Relaxed surfaces of NaPrF4 (P1)

Miller indices refer to the conventional cell with roughly a = 6.1 Å, b = 7.1 Å, c = 7.1 Å, alpha = 63.3°, beta = 64.8°, gamma = 64.8°. A slab's termination, or an adsorbate's site, needn't be the most stable one. Unless it was free, the lattice is the bulk crystal's, which may come from another functional.

A (-111) slab (48 F, 12 Na and 12 Pr atoms), relaxed in r2SCAN+rVV10 with the first 26 atoms held:
72
Lattice="7.4766 0 0 3.7247 10.5131 0 0 0 27.5393" pbc="T T F"
F 3.02 3.195 11.583
F 6.742 3.298 11.674
Na 3.679 5.246 12.232
Pr 1.165 1.819 12.285
Pr 4.874 1.825 12.326
Na 6.658 8.829 12.286
Pr 10.426 8.838 12.322
Na 7.447 5.415 12.362
F 4.7 7.277 12.952
F 8.704 7.281 12.984
F 4.72 10.172 13.31
F 8.682 10.181 13.332
F 8.736 3.783 13.643
F 4.699 3.768 13.688
F 2.991 1.642 13.898
F 6.767 1.743 13.851
F 2.992 5.788 14.419
F 6.753 5.757 14.479
F 6.748 8.443 14.618
F 10.47 8.545 14.71
Na 6.661 3.563 15.322
Pr 4.893 7.067 15.321
Na 7.407 10.493 15.268
Na 7.45 0.149 15.397
Pr 2.953 3.572 15.358
Pr 8.602 7.072 15.361
F 6.895 2.253 7.573
F 2.807 1.446 8.113
Na 0.83 0.699 8.164
F 6.71 5.76 8.243
F 3.027 5.825 8.347
F 3.048 8.441 8.479
F 6.784 8.439 8.5
Pr 8.65 7.081 9.212
Na 3.897 0.086 9.325
Na 2.929 3.311 9.305
Pr 6.669 3.598 9.297
Pr 4.876 7.13 9.269
F 4.968 2.117 9.949
F 0.923 2.154 9.952
F 8.509 4.891 10.114
F 4.88 4.931 10.176
F 8.682 8.961 10.623
F 4.768 8.935 10.713
F 2.973 6.899 10.839
F 6.78 6.899 10.769
F 3.042 0.52 11.43
F 6.722 0.544 11.423
F 4.754 1.991 15.93
F 1.225 1.988 15.968
F 4.723 4.878 16.341
F 8.686 4.886 16.36
F 5.041 9.08 16.645
F 8.417 9.026 16.736
F 6.711 6.867 16.932
F 3.017 6.958 16.884
F 3.029 0.577 17.445
F 6.789 3.105 17.593
F 6.809 0.443 17.709
F 3.028 3.201 17.729
Pr 1.16 1.824 18.318
Pr 4.94 1.807 18.255
Na 10.271 8.634 18.426
Na 7.578 5.219 18.489
Pr 6.657 8.808 18.454
Na 3.963 5.408 18.557
F 4.879 7.442 19.023
F 8.311 7.333 19.061
F 8.357 10.313 19.391
F 4.939 3.608 19.549
F 5.242 10.416 19.536
F 8.549 3.576 19.647

A (122) slab (48 F, 12 Na and 12 Pr atoms), relaxed in r2SCAN+rVV10 with the first 26 atoms held:
72
Lattice="7.4766 0 0 -3.7424 10.5285 0 0 0 27.4834" pbc="T T F"
F 0.723 7.268 11.631
F 4.423 7.36 11.567
Na 3.74 5.222 12.17
Pr 0.758 1.706 12.26
Na 4.526 1.733 12.285
Pr -1.161 8.72 12.262
Pr 2.548 8.752 12.287
Na 0.031 5.25 12.381
F -0.989 3.248 12.928
F 2.451 3.295 12.938
F 2.48 0.352 13.275
F 6.484 0.378 13.294
F -1.244 6.767 13.623
F 2.718 6.781 13.641
F 0.688 8.823 13.842
F -3.027 8.89 13.845
F 4.444 4.754 14.345
F 0.69 4.782 14.481
F 4.419 2.091 14.598
F 0.719 2 14.662
Na -0.005 10.483 15.201
Pr -1.164 3.452 15.293
Pr 2.545 3.484 15.318
Na 0.78 6.993 15.316
Pr 4.489 6.966 15.291
Na -3.715 10.51 15.412
F 0.618 8.477 7.653
F -2.768 9.168 8.09
F 0.718 4.815 8.227
F 4.435 4.688 8.254
F 0.627 2.17 8.431
Na -0.82 10.013 8.366
F 4.406 2.053 8.455
Na 3.377 10.444 9.102
Pr 2.596 3.425 9.187
Pr 6.236 3.469 9.22
Pr 0.771 6.976 9.251
Na 4.515 7.318 9.296
F -0.974 8.369 9.943
F 2.495 8.436 9.907
F 2.575 5.629 10.092
F -1.053 5.652 10.117
F 2.44 1.569 10.572
F 6.455 1.573 10.601
F 4.419 3.581 10.778
F 0.703 3.677 10.775
F -3.054 10.025 11.308
F 0.71 10.004 11.455
F 2.74 8.527 15.941
F -1.532 8.793 15.941
F -1.284 5.651 16.284
F 2.739 5.679 16.318
F 6.195 1.455 16.599
F 2.71 1.51 16.698
F 0.708 3.634 16.887
F 4.469 3.616 16.871
F 0.659 9.989 17.298
F 0.467 7.453 17.429
F 4.414 7.34 17.746
F -3.301 10.041 17.934
Pr 2.372 8.515 18.248
Pr -1.268 8.9 18.258
Pr 4.563 1.671 18.398
Na 0.98 1.972 18.467
Na 3.706 5.161 18.479
Na 0.122 5.435 18.512
F 6.351 2.948 19.038
F 2.959 3.169 19.059
F 2.734 0.381 19.331
F 2.196 6.531 19.293
F -1.02 7.188 19.63
F 1.821 10.306 19.57

A (211) slab (48 F, 12 Na and 12 Pr atoms), relaxed in r2SCAN+rVV10 with the first 26 atoms held:
72
Lattice="7.4766 0 0 -0.0177 10.5007 0 0 0 27.5348" pbc="T T F"
Na 7.456 5.474 12.14
Na 2.939 1.863 12.18
Pr 6.708 1.899 12.191
Na 3.689 5.277 12.222
Pr 1.135 8.9 12.196
Pr 4.902 8.862 12.181
F 3.001 7.444 12.841
F 6.762 7.48 12.897
F 3.028 10.182 13.026
F 6.728 10.172 13.138
F 6.752 3.824 13.633
F 3.03 3.693 13.677
F 0.982 1.667 13.858
F 4.985 1.697 13.871
F 1.269 5.772 14.193
F 4.709 5.804 14.229
F 1.218 8.698 14.568
F 4.733 8.675 14.565
Na 3.728 0.228 15.179
Pr 1.174 3.617 15.22
Pr 4.883 3.655 15.235
Na 6.67 7.119 15.219
Pr 2.962 7.154 15.23
Na 7.437 0.032 15.261
F 3.034 2.235 15.936
F 6.75 2.199 15.88
F 4.663 2.243 7.756
F 1.918 5.203 7.897
F 1.546 1.384 8.211
F 4.74 5.899 8.157
F 1.007 8.336 8.423
F 4.431 8.731 8.438
Na 3.695 0.417 8.834
Na 6.437 7.329 9.036
Na 0.176 10.367 9.035
Pr 2.879 7.151 9.066
Pr 1.354 3.401 9.216
Pr 4.992 3.861 9.207
F 7.04 4.965 9.496
F 6.764 2.264 9.717
F 3.279 2.379 10.054
F 3.048 4.916 10.146
F 6.755 8.989 10.626
F 2.937 9.061 10.602
F 4.719 6.927 10.771
F 1.268 6.903 10.876
F 0.987 0.601 11.183
F 5.007 0.56 11.221
F 0.984 3.456 11.528
F 5.254 3.725 11.531
F 6.759 4.932 16.09
F 3.017 4.959 16.192
F 6.793 8.952 16.727
F 3.039 9.09 16.674
F 4.788 6.937 16.875
F 1.252 7.019 16.943
F 1.029 0.513 17.176
F 5.016 0.566 17.36
F 4.784 3.331 17.588
F 1.086 3.495 17.555
Na 2.874 1.704 18.132
Na -0.009 5.508 18.186
Pr 4.946 8.881 18.238
Na 3.986 5.319 18.314
Pr 1.19 8.969 18.314
Pr 6.839 2.029 18.353
F 3.103 7.452 18.961
F 6.842 7.547 19.037
F 3.118 10.088 19.156
F 6.706 10.199 19.23
F 6.483 3.994 19.427
F 1.167 1.657 19.605

A (211) slab (72 F, 18 Na and 18 Pr atoms), relaxed in r2SCAN+rVV10 with the first 36 atoms held:
108
Lattice="7.4766 0 0 -0.0177 10.5007 0 0 0 33.6129" pbc="T T F"
F 0.982 1.667 13.858
F 4.985 1.697 13.871
F 1.269 5.772 14.193
F 4.709 5.804 14.229
F 1.218 8.698 14.568
F 4.733 8.675 14.565
Na 3.728 0.228 15.179
Pr 1.174 3.617 15.22
Pr 4.883 3.655 15.235
Na 6.67 7.119 15.219
Pr 2.962 7.154 15.23
Na 7.437 0.032 15.261
F 3.034 2.235 15.936
F 6.75 2.199 15.88
F 6.777 4.937 16.065
F 3 4.927 16.177
F 6.761 8.948 16.716
F 3.006 9.079 16.672
F 4.713 6.923 16.897
F 1.24 6.952 16.91
F 5.018 0.527 17.232
F 0.981 0.559 17.268
F 1.005 3.43 17.604
F 4.966 3.453 17.607
Na 7.459 5.484 18.218
Na 2.942 1.874 18.258
Pr 6.711 1.909 18.269
Na 3.692 5.287 18.3
Pr 1.138 8.91 18.274
Pr 4.905 8.872 18.259
F 3.005 7.454 18.919
F 6.765 7.49 18.975
F 3.031 10.192 19.104
F 6.731 10.182 19.216
F 6.755 3.834 19.711
F 3.033 3.703 19.755
F 4.575 2.267 7.817
F 1.934 5.176 7.91
F 4.731 5.903 8.166
F 1.571 1.366 8.269
F 0.981 8.32 8.413
F 4.415 8.733 8.459
Na 3.684 0.431 8.916
Na 6.413 7.338 9.019
Na 0.178 10.356 9.034
Pr 2.857 7.144 9.057
Pr 1.368 3.39 9.255
Pr 4.984 3.882 9.252
F 7.048 4.965 9.484
F 6.754 2.261 9.722
F 3.279 2.407 10.172
F 3.04 4.937 10.173
F 6.735 9 10.611
F 2.9 9.07 10.595
F 4.695 6.939 10.76
F 1.253 6.894 10.878
F 0.979 0.59 11.199
F 4.98 0.569 11.216
F 0.945 3.466 11.549
F 5.329 3.808 11.564
Na 7.351 5.456 12.107
Pr 4.861 8.879 12.145
Pr 6.702 1.89 12.189
Pr 1.107 8.877 12.191
Na 2.903 1.775 12.319
Na 3.642 5.336 12.258
F 3.002 7.454 12.849
F 6.716 7.477 12.861
F 3 10.158 13.055
F 6.713 10.165 13.135
F 3.042 3.676 13.655
F 6.779 3.788 13.684
F 0.96 1.682 19.926
F 5.008 1.686 19.958
F 1.248 5.812 20.314
F 4.714 5.792 20.322
F 1.243 8.704 20.642
F 4.751 8.68 20.648
Na 3.737 0.214 21.229
Pr 1.172 3.639 21.276
Pr 4.86 3.619 21.334
Na 6.693 7.123 21.294
Pr 2.988 7.159 21.33
Na 7.42 0.059 21.355
F 2.973 2.182 21.899
F 6.776 2.247 22.014
F 6.722 4.925 22.216
F 3.033 4.945 22.274
F 3.045 9.112 22.747
F 6.836 8.945 22.808
F 1.293 7.047 23.033
F 4.802 6.963 22.972
F 5.093 0.547 23.332
F 1.005 0.551 23.295
F 1.1 3.488 23.624
F 4.686 3.203 23.671
Na 2.811 1.787 24.18
Na 0.177 5.535 24.257
Pr 4.963 8.922 24.302
Pr 6.82 2.065 24.43
Pr 1.213 8.997 24.398
Na 4.451 5.271 24.498
F 3.127 7.55 25.082
F 6.861 7.566 25.115
F 3.139 10.194 25.179
F 6.709 10.242 25.316
F 6.361 4.154 25.351
F 1.119 1.78 25.732

A (-111) slab (72 F, 18 Na and 18 Pr atoms), relaxed in r2SCAN+rVV10 with the first 36 atoms held:
108
Lattice="7.4766 0 0 3.7247 10.5131 0 0 0 33.6102" pbc="T T F"
F 2.991 1.642 13.898
F 6.767 1.743 13.851
F 2.992 5.788 14.419
F 6.753 5.757 14.479
F 6.748 8.443 14.618
F 10.47 8.545 14.71
Na 6.661 3.563 15.322
Pr 4.893 7.067 15.321
Na 7.407 10.493 15.268
Na 7.45 0.149 15.397
Pr 2.953 3.572 15.358
Pr 8.602 7.072 15.361
F 1.23 2.015 16.019
F 4.703 2.011 15.987
F 4.723 4.906 16.346
F 8.685 4.915 16.367
F 4.987 9.03 16.679
F 8.427 9.015 16.724
F 6.719 6.889 16.933
F 3.019 6.991 16.886
F 2.995 0.523 17.455
F 6.756 0.492 17.514
F 6.752 3.177 17.653
F 2.997 3.28 17.745
Na 7.41 5.228 18.303
Pr 1.128 1.806 18.396
Pr 4.896 1.801 18.356
Na 3.701 5.397 18.433
Pr 6.68 8.819 18.393
Na 10.389 8.811 18.357
F 8.431 7.258 19.023
F 4.958 7.262 19.055
F 4.936 10.162 19.403
F 8.451 10.153 19.381
F 4.99 3.765 19.714
F 8.43 3.749 19.759
F 6.875 2.277 7.6
F 2.79 1.464 8.137
Na 0.809 0.719 8.182
F 6.713 5.781 8.231
F 3.03 5.901 8.287
F 3.055 8.502 8.505
F 6.79 8.462 8.497
Pr 8.654 7.1 9.198
Pr 4.879 7.153 9.244
Na 3.897 0.105 9.331
Na 2.924 3.316 9.345
Pr 6.663 3.631 9.317
F 4.966 2.134 9.977
F 0.904 2.167 9.976
F 4.831 4.939 10.12
F 8.546 4.897 10.07
F 8.67 8.967 10.628
F 4.797 8.946 10.714
F 2.984 6.915 10.818
F 6.782 6.866 10.755
F 3.04 0.531 11.434
F 6.718 0.556 11.417
F 3.007 3.217 11.634
F 6.722 3.372 11.701
Na 3.723 5.263 12.215
Pr 1.152 1.802 12.294
Pr 4.874 1.828 12.348
Na 6.675 8.813 12.266
Pr 10.443 8.85 12.294
Na 7.521 5.404 12.397
F 4.695 7.26 12.949
F 8.719 7.276 12.975
F 4.726 10.164 13.319
F 8.68 10.17 13.329
F 4.706 3.775 13.703
F 8.719 3.771 13.658
F 3.025 1.727 19.918
F 6.724 1.631 19.952
F 2.999 5.741 20.543
F 6.722 5.78 20.493
F 3.006 8.396 20.655
F 6.718 8.526 20.795
Na 2.939 3.59 21.326
Na 11.012 10.441 21.326
Pr 6.692 3.569 21.401
Pr 8.626 7.062 21.41
Na 3.656 0.11 21.469
Pr 4.84 7.049 21.453
F 4.984 1.947 22.009
F 0.989 1.96 21.976
F 4.936 4.864 22.428
F 8.454 4.872 22.409
F 8.812 9.091 22.69
F 4.638 9.012 22.804
F 2.955 6.851 23.018
F 6.742 6.956 22.969
F 6.762 0.562 23.526
F 3.048 3.079 23.602
F 3.066 0.417 23.766
F 6.762 3.19 23.78
Pr 1.201 1.796 24.292
Pr 4.891 1.814 24.357
Na 6.49 8.625 24.53
Pr 10.382 8.805 24.538
Na 3.781 5.191 24.562
Na 7.672 5.397 24.613
F 4.549 7.318 25.14
F 8.591 7.445 25.084
F 4.627 10.301 25.45
F 8.707 3.614 25.571
F 8.967 10.419 25.605
F 4.789 3.563 25.693

A (122) slab (72 F, 18 Na and 18 Pr atoms), relaxed in r2SCAN+rVV10 with the first 36 atoms held:
108
Lattice="7.4766 0 0 -3.7424 10.5285 0 0 0 33.5454" pbc="T T F"
F 0.688 8.823 13.842
F -3.027 8.89 13.845
F 4.444 4.754 14.345
F 0.69 4.782 14.481
F 4.419 2.091 14.598
F 0.719 2 14.662
Na -0.005 10.483 15.201
Pr -1.164 3.452 15.293
Pr 2.545 3.484 15.318
Na 0.78 6.993 15.316
Pr 4.489 6.966 15.291
Na -3.715 10.51 15.412
F 2.742 8.508 15.959
F -1.295 8.555 15.969
F -1.266 5.612 16.306
F 2.738 5.638 16.325
F 2.715 1.513 16.672
F 6.23 1.499 16.654
F 0.685 3.555 16.873
F 4.446 3.622 16.876
F 0.699 10.014 17.376
F -3.056 10.042 17.512
F 0.674 7.351 17.629
F 4.45 7.26 17.693
Na -0.009 5.214 18.232
Na 0.777 1.724 18.347
Pr 4.485 1.698 18.322
Pr -1.2 8.744 18.349
Pr 2.567 8.712 18.324
Na 3.759 5.241 18.443
F 2.739 3.24 18.99
F 6.179 3.287 19
F 6.208 0.344 19.337
F 2.735 0.37 19.356
F -1.031 6.773 19.703
F 2.484 6.759 19.685
F 0.655 8.468 7.697
F -2.739 9.144 8.125
F 4.427 4.601 8.18
F 0.72 4.788 8.212
F 0.623 2.136 8.419
Na -0.791 10.001 8.399
F 4.393 1.982 8.461
Na 3.366 10.401 9.102
Pr 2.593 3.391 9.156
Pr 6.228 3.439 9.187
Pr 0.783 6.936 9.27
Na 4.532 7.298 9.343
F 2.51 8.398 9.943
F 2.618 5.603 10.04
F -0.953 8.343 9.973
F -1.09 5.634 10.056
F 2.44 1.55 10.57
F 6.447 1.552 10.585
F 4.413 3.557 10.748
F 0.692 3.676 10.747
F -3.054 10.011 11.319
F 0.725 9.974 11.435
F 4.44 7.327 11.631
F 0.748 7.173 11.656
Pr 0.741 1.716 12.238
Na 4.48 1.653 12.204
Na 3.702 5.2 12.151
Pr -1.144 8.737 12.271
Pr 2.553 8.735 12.315
Na -0.034 5.23 12.402
F -0.998 3.254 12.915
F 2.427 3.314 12.92
F 2.489 0.38 13.246
F 6.482 0.382 13.286
F -1.225 6.781 13.642
F 2.709 6.768 13.664
F -3.076 8.794 19.913
F 0.684 8.858 19.851
F 0.702 4.744 20.41
F 4.434 4.747 20.528
F 0.673 2.112 20.635
F 4.469 1.994 20.743
Na 0.086 0.016 21.2
Na 4.558 6.888 21.201
Pr 0.746 6.955 21.335
Pr 2.582 3.433 21.389
Pr -1.179 3.465 21.402
Na 0.186 10.492 21.578
F -0.968 8.538 21.964
F 2.104 8.877 21.971
F 2.44 5.628 22.351
F -0.999 5.671 22.372
F 2.449 1.426 22.653
F 6.447 1.49 22.759
F 0.737 3.59 22.953
F 4.452 3.629 22.972
F 4.184 7.467 23.337
F -3.089 9.993 23.32
F 0.676 7.326 23.797
F 0.408 10.025 24.019
Pr -1.397 8.476 24.248
Pr 2.466 8.908 24.271
Pr 0.83 1.633 24.472
Na -0.024 5.141 24.537
Na 3.888 5.47 24.479
Na 4.736 1.976 24.586
F 2.632 2.863 25.123
F -0.757 3.149 25.137
F -1.586 6.483 25.274
F 6.45 0.372 25.38
F 2.803 7.198 25.624
F -1.981 10.222 25.618
